Relaxed surfaces of Si2Cu3LiZnS7 (Cc)

Miller indices refer to the conventional cell with roughly a = 6.4 Å, b = 26.5 Å, c = 6.4 Å, beta = 107.1°. A slab's termination, or an adsorbate's site, needn't be the most stable one. Unless it was free, the lattice is the bulk crystal's, which may come from another functional.

A (010) slab with H added as an adsorbate (6 Cu, 1 H, 2 Li, 14 S, 4 Si and 2 Zn atoms, net moment 0.8 μB), relaxed in r2SCAN with the first 14 atoms held:
29
Lattice="6.3201 0 0 -1.8759 6.0825 0 0 0 25.6178" pbc="T T F"
S 3.467 2.225 5.696
S -1.034 5.155 5.959
Li 1.213 5.995 6.186
Si 4.949 3.238 6.706
S 0.29 2.382 7.689
Cu 2.69 3.041 7.69
Zn 0.073 0.104 7.926
S 2.383 5.298 8.089
Cu 5.352 3.035 9.548
S 3.239 2.11 9.712
S -0.69 5.354 9.765
Si 1.355 6.052 9.84
Cu 2.215 3.049 11.527
S 2.295 5.325 11.587
S 0.053 2.306 11.547
Cu -0.002 0.023 11.626
Si -0.894 3.022 13.344
S 3.373 2.339 13.386
S -0.886 5.178 13.443
Cu 3.098 0.004 13.469
S 0.094 2.211 15.046
Zn 2.262 3.046 15.358
S 2.243 5.389 15.381
Cu 4.457 5.963 15.361
Li 5.351 3.059 17.059
Si 3.044 0.051 17.152
S 3.135 2.171 17.282
S -0.804 5.427 17.277
H 1.965 5.598 18.278

A (010) slab (6 Cu, 2 Li, 14 S, 4 Si and 2 Zn atoms), relaxed in r2SCAN with the first 14 atoms held:
28
Lattice="6.3201 0 0 -1.8759 6.0825 0 0 0 25.6178" pbc="T T F"
S 3.467 2.225 5.696
S -1.034 5.155 5.959
Li 1.213 5.995 6.186
Si 4.949 3.238 6.706
S 0.29 2.382 7.689
Cu 2.69 3.041 7.69
Zn 0.073 0.104 7.926
S 2.383 5.298 8.089
Cu 5.352 3.035 9.548
S 3.239 2.11 9.712
S -0.69 5.354 9.765
Si 1.355 6.052 9.84
Cu 2.215 3.049 11.527
S 2.295 5.325 11.587
S 0.073 2.283 11.531
Cu 6.314 0.006 11.591
Si -0.867 3.01 13.279
S 3.408 2.315 13.354
S -0.857 5.15 13.404
Cu 1.254 6.077 13.572
S 0.163 2.256 15.029
Zn 2.295 3.145 15.195
S 2.515 5.425 15.428
Cu -1.406 6.078 15.426
Si 2.728 0.198 16.409
Li 5.313 2.955 16.929
S 3.067 2.112 17.162
S -0.629 5.268 17.419

A (010) slab (6 Cu, 2 Li, 14 S, 4 Si and 2 Zn atoms), relaxed in HSE06+D4 with the first 14 atoms held:
28
Lattice="6.3201 0 0 -1.8759 6.0825 0 0 0 25.6178" pbc="T T F"
S 3.467 2.225 5.696
S -1.034 5.155 5.959
Li 1.213 5.995 6.186
Si 4.949 3.238 6.706
S 0.29 2.382 7.689
Cu 2.69 3.041 7.69
Zn 0.073 0.104 7.926
S 2.383 5.298 8.089
Cu 5.352 3.035 9.548
S 3.239 2.11 9.712
S -0.69 5.354 9.765
Si 1.355 6.052 9.84
Cu 2.215 3.049 11.527
S 2.295 5.325 11.587
Cu -0.001 0.025 11.601
S 0.047 2.31 11.564
Si -0.902 3.049 13.285
Cu 3.09 0.031 13.43
S 3.39 2.336 13.377
S -0.893 5.163 13.45
S 0.081 2.267 15.04
Zn 2.202 3.13 15.161
S 2.357 5.431 15.422
Cu -1.692 6.073 15.389
Si 2.749 0.206 16.594
Li 5.234 3.068 16.85
S 3.035 2.157 17.191
S -0.738 5.353 17.4

A (010) slab with H added as an adsorbate (6 Cu, 1 H, 2 Li, 14 S, 4 Si and 2 Zn atoms, net moment 1 μB), relaxed in HSE06+D4 with the first 14 atoms held:
29
Lattice="6.3201 0 0 -1.8759 6.0825 0 0 0 25.6178" pbc="T T F"
S 3.467 2.225 5.696
S -1.034 5.155 5.959
Li 1.213 5.995 6.186
Si 4.949 3.238 6.706
S 0.29 2.382 7.689
Cu 2.69 3.041 7.69
Zn 0.073 0.104 7.926
S 2.383 5.298 8.089
Cu 5.352 3.035 9.548
S 3.239 2.11 9.712
S -0.69 5.354 9.765
Si 1.355 6.052 9.84
Cu 2.215 3.049 11.527
S 2.295 5.325 11.587
Cu 0.003 0.028 11.636
S 0.046 2.306 11.557
Si -0.891 3 13.324
S 3.378 2.351 13.386
S -0.887 5.143 13.439
Cu 3.049 0.032 13.473
S 0.057 2.202 15.04
Zn 2.216 3.027 15.33
Cu 4.392 5.945 15.316
S 2.168 5.384 15.376
Li 5.289 3.055 17.005
Si 2.96 0.038 17.134
S 3.09 2.149 17.256
S -0.883 5.415 17.264
H 1.889 5.568 18.248
